Relaxed structures: I41/amd LuVO4(110) on Fm-3m BaS(100)

4 cells of LuVO4(110) on 6 of BaS(100), with [001] along [001]; the film is strained by +3.1% and −2.4% in the plane and +0.1% along its normal. The learned potential PET-MAD placed the film on the substrate, for up to three pairs of terminations. DFT then relaxed up to 6 Å on each side of the interface, with the rest of the substrate held and the rest of the film rigid, and the same atoms of each slab alone.

The interface (36 Ba, 32 Lu, 128 O, 36 S and 32 V atoms), relaxed in r2SCAN+rVV10:
264
Lattice="4.517 4.517 0 -13.551 13.551 0 0 0 51.2" pbc="T T F"
S 0.002 0.002 6.793
Ba -2.255 2.259 6.787
S -4.515 4.519 6.793
S 0.002 4.519 6.793
Ba -6.772 6.776 6.787
Ba -2.255 6.776 6.787
S -9.032 9.036 6.793
S -4.515 9.036 6.793
Ba -11.289 11.293 6.787
Ba -6.772 11.293 6.787
S -9.032 13.553 6.793
Ba -11.289 15.81 6.787
Ba 0.004 0.004 9.927
S -2.257 2.264 9.919
S 2.26 2.264 9.919
Ba -4.513 4.521 9.927
Ba 0.004 4.521 9.927
S -6.774 6.781 9.919
S -2.257 6.781 9.919
Ba -9.03 9.038 9.927
Ba -4.513 9.038 9.927
S -11.291 11.298 9.919
S -6.774 11.298 9.919
Ba -9.03 13.555 9.927
S 0 0 13.136
Ba -2.259 2.259 13.136
Ba 2.259 2.259 13.136
S -4.517 4.517 13.136
S 0 4.517 13.136
Ba -6.776 6.776 13.136
Ba -2.259 6.776 13.136
S -9.034 9.034 13.136
S -4.517 9.034 13.136
Ba -11.293 11.292 13.136
Ba -6.776 11.292 13.136
S -9.034 13.551 13.136
Ba 0 0 16.33
S -2.259 2.259 16.33
S 2.259 2.259 16.33
Ba -4.517 4.517 16.33
Ba 0 4.517 16.33
S -6.776 6.776 16.33
S -2.259 6.776 16.33
Ba -9.034 9.034 16.33
Ba -4.517 9.034 16.33
S -11.293 11.292 16.33
S -6.776 11.292 16.33
Ba -9.034 13.551 16.33
S 4.439 4.447 19.445
Ba 2.179 2.205 19.463
Ba 2.179 6.683 19.55
Ba -11.212 11.343 19.461
S -8.953 13.617 19.451
S -0.123 4.453 19.573
Ba -2.26 6.738 19.608
Ba -6.767 6.81 19.604
S -4.464 9.024 19.624
S -0.049 9.042 19.619
S -8.912 9.089 19.568
Ba -6.695 11.378 19.552
S -11.143 11.54 22.497
Ba -8.902 13.762 22.537
S -11.432 15.554 22.504
Ba -9.161 17.849 22.529
S 2.119 6.452 22.664
S -6.639 11.601 22.672
Ba -0.119 4.162 22.835
Ba 0.059 8.916 22.826
Ba -4.556 9.152 22.839
Ba -8.918 9.368 22.814
S -2.233 6.671 23.224
S -6.777 6.884 23.221
O 3.301 3.622 25.108
O -2.494 4.223 25.122
O -6.394 9.308 25.133
O -7.697 14.428 25.118
O 0.393 2.792 25.215
O -9.32 10.744 25.196
O -0.737 8.436 25.28
O -3.648 9.58 25.283
V 1.914 2.943 25.948
Lu -1.696 6.307 26.007
Lu -7.215 7.227 26.014
V -6.312 15.105 25.955
V -3.813 3.958 26.132
V -5.077 9.56 26.147
Lu -0.317 0.771 26.202
Lu -8.585 12.745 26.193
O -10.68 12.183 26.77
O -11.77 14.897 26.76
O 0.495 6.888 26.873
O -4.859 11.159 26.872
O -3.652 5.447 27.026
O -5.253 8.071 27.039
O 1.852 4.13 27.14
O -6.227 13.912 27.139
O -0.947 4.816 27.543
O -7.951 8.713 27.547
O -1.24 1.939 27.639
O -2.337 7.599 27.59
O -2.048 10.432 27.582
O -7.654 11.586 27.63
O -9.13 14.316 27.601
O -8.797 17.275 27.6
Lu -11.223 13.542 28.447
V -1.073 3.43 28.509
Lu 1.177 5.661 28.504
Lu -4.449 6.757 28.523
V -2.191 9.019 28.518
V -7.825 10.101 28.51
Lu -5.555 12.382 28.502
V -8.965 15.795 28.48
O -2.522 3.304 29.397
O -3.624 8.89 29.436
O -0.756 9.156 29.437
O -6.374 10.227 29.398
O -10.388 15.688 29.404
O -7.547 15.904 29.409
O 0.32 3.56 29.478
O -9.218 9.972 29.477
O -0.198 6.344 30.046
O -9.83 12.838 30.026
O -12.621 14.243 30.023
O 2.583 4.966 30.074
O -3.06 6.088 30.078
O -5.84 7.441 30.072
O -4.184 11.704 30.05
O -6.966 13.079 30.07
V -0.496 0.553 30.977
Lu 1.763 2.81 30.975
Lu -3.884 3.939 30.975
V -1.625 6.199 30.977
V -7.271 7.328 30.977
Lu -5.013 9.586 30.975
Lu -10.659 10.715 30.975
V -8.401 12.974 30.977
O -0.293 1.955 31.939
O -1.822 4.792 31.933
O -1.422 7.601 31.939
O -7.069 8.73 31.939
O -2.951 10.438 31.933
O -8.597 11.567 31.933
O -8.198 14.376 31.939
O -9.727 17.213 31.933
O 1.002 4.226 32.478
O -4.644 5.355 32.478
O 1.399 7.038 32.476
O -4.248 8.167 32.476
O -5.774 11.001 32.478
O -11.42 12.13 32.478
O -5.377 13.813 32.476
O -11.023 14.943 32.476
Lu -1.06 3.377 33.436
V 1.199 5.633 33.433
V -4.447 6.762 33.433
Lu -2.189 9.023 33.436
Lu -7.835 10.152 33.436
V -5.576 12.408 33.433
V -11.222 13.538 33.433
Lu -8.964 15.799 33.436
O -0.193 5.427 34.401
O 2.59 5.844 34.403
O -5.839 6.556 34.401
O -3.057 6.973 34.403
O -6.969 12.203 34.401
O -4.186 12.619 34.403
O -12.615 13.332 34.401
O -9.832 13.749 34.403
O 0.367 2.607 34.932
O -2.493 4.151 34.925
O -0.762 8.254 34.932
O -6.408 9.383 34.932
O -3.622 9.797 34.925
O -9.268 10.926 34.925
O -7.538 15.029 34.932
O -10.397 16.573 34.925
Lu -0.496 0.552 35.893
V 1.763 2.811 35.896
V -3.884 3.94 35.896
Lu -1.625 6.198 35.893
Lu -7.271 7.327 35.893
V -5.013 9.587 35.896
V -10.659 10.716 35.896
Lu -8.401 12.973 35.893
O 1.965 4.213 36.858
O -3.681 5.342 36.858
O 0.437 7.05 36.851
O -5.21 8.179 36.851
O -4.81 10.989 36.858
O -10.456 12.118 36.858
O -6.339 13.826 36.851
O -11.985 14.955 36.851
O -1.257 1.967 37.396
O -0.86 4.779 37.394
O -2.386 7.613 37.396
O -8.032 8.742 37.396
O -1.989 10.426 37.394
O -7.635 11.555 37.394
O -9.161 14.389 37.396
O -8.765 17.201 37.394
V -1.059 3.374 38.352
Lu 1.199 5.635 38.354
Lu -4.447 6.765 38.354
V -2.188 9.021 38.352
V -7.835 10.15 38.352
Lu -5.577 12.411 38.354
Lu -11.223 13.54 38.354
V -8.964 15.796 38.352
O -2.484 3.262 39.282
O 0.363 3.488 39.282
O -3.613 8.908 39.282
O -0.766 9.134 39.282
O -9.259 10.037 39.282
O -6.412 10.263 39.282
O -10.388 15.683 39.282
O -7.541 15.909 39.282
O 2.6 4.95 39.928
O -3.046 6.08 39.928
O -0.203 6.317 39.926
O -5.849 7.446 39.926
O -4.176 11.726 39.928
O -9.822 12.855 39.928
O -6.978 13.092 39.926
O -12.624 14.221 39.926
V -0.495 0.552 40.845
V -1.624 6.198 40.845
V -7.27 7.327 40.845
V -8.4 12.974 40.845
Lu 1.763 2.811 40.897
Lu -3.883 3.94 40.897
Lu -5.012 9.586 40.897
Lu -10.659 10.715 40.897
O -0.36 1.998 41.752
O -1.76 4.753 41.755
O -1.489 7.644 41.752
O -7.135 8.773 41.752
O -2.889 10.399 41.755
O -8.535 11.528 41.755
O -8.265 14.42 41.752
O -9.664 17.175 41.755
O 1.127 4.155 42.497
O -4.519 5.284 42.497
O 1.271 7.11 42.496
O -4.375 8.239 42.496
O -5.649 10.931 42.497
O -11.295 12.06 42.497
O -5.504 13.886 42.496
O -11.151 15.015 42.496
Lu -1.052 3.38 43.229
Lu -2.181 9.026 43.229
Lu -7.827 10.155 43.229
Lu -8.956 15.802 43.229
V 1.2 5.636 43.461
V -4.446 6.765 43.461
V -5.575 12.411 43.461
V -11.221 13.54 43.461
O -0.214 5.253 44.313
O 2.613 6.012 44.313
O -5.86 6.382 44.313
O -3.033 7.141 44.313
O -6.989 12.028 44.313
O -4.162 12.788 44.313
O -12.635 13.158 44.313
O -9.809 13.917 44.313

The strained slab of I41/amd LuVO4(110) alone (32 Lu, 128 O and 32 V atoms), relaxed in r2SCAN+rVV10:
192
Lattice="4.517 4.517 0 -13.551 13.551 0 0 0 33.6" pbc="T T F"
O 0.348 2.406 7.23
O 3.18 3.205 7.232
O -2.466 4.335 7.232
O -0.782 8.052 7.23
O -6.429 9.18 7.231
O -3.597 9.979 7.231
O -9.245 11.106 7.231
O -7.56 14.823 7.231
V 1.763 2.809 8.08
V -3.883 3.938 8.08
V -5.014 9.584 8.08
V -10.662 10.711 8.08
Lu -0.495 0.551 8.292
Lu -1.625 6.197 8.291
Lu -7.275 7.324 8.291
Lu -8.408 12.968 8.291
O 1.825 4.281 9.043
O -3.821 5.41 9.043
O 0.57 6.987 9.048
O -5.075 8.118 9.049
O -4.949 11.058 9.041
O -10.595 12.188 9.039
O -11.852 14.892 9.048
O -6.203 13.766 9.052
O -1.206 1.918 9.747
O -0.914 4.829 9.746
O -2.335 7.564 9.747
O -7.981 8.693 9.748
O -2.043 10.475 9.746
O -7.689 11.604 9.745
O -9.111 14.34 9.748
O -8.818 17.25 9.746
V -1.06 3.374 10.648
Lu 1.198 5.632 10.612
Lu -4.448 6.761 10.612
V -2.189 9.02 10.648
V -7.835 10.149 10.648
Lu -5.577 12.407 10.612
Lu -11.223 13.536 10.612
V -8.964 15.795 10.648
O -2.478 3.255 11.572
O 0.359 3.494 11.572
O -3.607 8.902 11.572
O -0.771 9.14 11.572
O -9.252 10.031 11.572
O -6.417 10.27 11.571
O -10.382 15.677 11.572
O -7.545 15.915 11.571
O 2.591 4.946 12.188
O -3.056 6.075 12.188
O -0.195 6.323 12.185
O -5.841 7.452 12.185
O -4.185 11.721 12.188
O -9.831 12.85 12.188
O -6.971 13.098 12.185
O -12.617 14.227 12.185
V -0.495 0.551 13.114
Lu 1.764 2.809 13.111
Lu -3.883 3.938 13.111
V -1.624 6.198 13.114
V -7.271 7.327 13.114
Lu -5.012 9.584 13.111
Lu -10.658 10.713 13.111
V -8.4 12.973 13.114
O -0.292 1.953 14.076
O -1.821 4.79 14.069
O -1.421 7.599 14.076
O -7.068 8.729 14.076
O -2.95 10.436 14.069
O -8.597 11.566 14.069
O -8.197 14.375 14.076
O -9.726 17.212 14.069
O 1.003 4.224 14.615
O -4.643 5.353 14.615
O 1.4 7.036 14.612
O -4.247 8.166 14.612
O -5.773 10.999 14.615
O -11.419 12.129 14.615
O -5.376 13.812 14.612
O -11.022 14.941 14.612
Lu -1.059 3.375 15.573
V 1.2 5.631 15.57
V -4.446 6.761 15.57
Lu -2.188 9.022 15.573
Lu -7.834 10.151 15.573
V -5.575 12.407 15.57
V -11.222 13.536 15.57
Lu -8.963 15.797 15.573
O -0.192 5.426 16.538
O 2.591 5.842 16.54
O -5.838 6.555 16.538
O -3.056 6.972 16.54
O -6.968 12.201 16.538
O -4.185 12.618 16.54
O -12.614 13.33 16.538
O -9.831 13.747 16.54
O 0.368 2.606 17.069
O -2.492 4.149 17.062
O -0.761 8.252 17.069
O -6.408 9.381 17.069
O -3.621 9.796 17.062
O -9.267 10.925 17.062
O -7.537 15.028 17.069
O -10.396 16.571 17.062
Lu -0.495 0.55 18.029
V 1.764 2.81 18.032
V -3.883 3.939 18.032
Lu -1.624 6.196 18.029
Lu -7.271 7.326 18.029
V -5.012 9.585 18.032
V -10.658 10.714 18.032
Lu -8.4 12.972 18.029
O 1.966 4.212 18.994
O -3.68 5.341 18.994
O 0.437 7.049 18.987
O -5.209 8.178 18.987
O -4.809 10.987 18.994
O -10.456 12.116 18.994
O -6.338 13.824 18.987
O -11.984 14.953 18.987
O -1.256 1.966 19.533
O -0.859 4.778 19.53
O -2.385 7.612 19.533
O -8.031 8.741 19.533
O -1.988 10.424 19.53
O -7.634 11.553 19.53
O -9.16 14.387 19.533
O -8.764 17.2 19.53
V -1.058 3.373 20.488
Lu 1.2 5.634 20.491
Lu -4.447 6.763 20.491
V -2.188 9.019 20.488
V -7.834 10.148 20.488
Lu -5.576 12.409 20.491
Lu -11.222 13.539 20.491
V -8.963 15.795 20.488
O -2.483 3.26 21.419
O 0.364 3.486 21.419
O -3.612 8.906 21.419
O -0.765 9.132 21.419
O -9.258 10.036 21.419
O -6.411 10.262 21.419
O -10.388 15.682 21.419
O -7.54 15.908 21.419
O 2.601 4.949 22.064
O -3.045 6.078 22.064
O -0.202 6.315 22.063
O -5.848 7.444 22.063
O -4.175 11.724 22.064
O -9.821 12.854 22.064
O -6.977 13.091 22.063
O -12.623 14.22 22.063
V -0.494 0.55 22.981
Lu 1.764 2.809 23.033
Lu -3.882 3.938 23.033
V -1.623 6.197 22.981
V -7.269 7.326 22.981
Lu -5.011 9.585 23.033
Lu -10.658 10.714 23.033
V -8.399 12.972 22.981
O -0.359 1.996 23.888
O -1.759 4.751 23.891
O -1.488 7.643 23.888
O -7.134 8.772 23.888
O -2.888 10.398 23.891
O -8.534 11.527 23.891
O -8.264 14.418 23.888
O -9.663 17.173 23.891
O 1.128 4.154 24.634
O -4.519 5.283 24.634
O 1.272 7.109 24.633
O -4.374 8.238 24.633
O -5.648 10.929 24.634
O -11.294 12.058 24.634
O -5.504 13.884 24.633
O -11.15 15.013 24.633
Lu -1.051 3.378 25.366
Lu -2.18 9.025 25.366
Lu -7.826 10.154 25.366
Lu -8.956 15.8 25.366
V 1.201 5.634 25.597
V -4.445 6.763 25.597
V -5.574 12.41 25.597
V -11.221 13.539 25.597
O -0.213 5.252 26.449
O 2.614 6.011 26.45
O -5.859 6.381 26.449
O -3.032 7.14 26.45
O -6.988 12.027 26.449
O -4.161 12.786 26.45
O -12.634 13.156 26.449
O -9.808 13.915 26.45
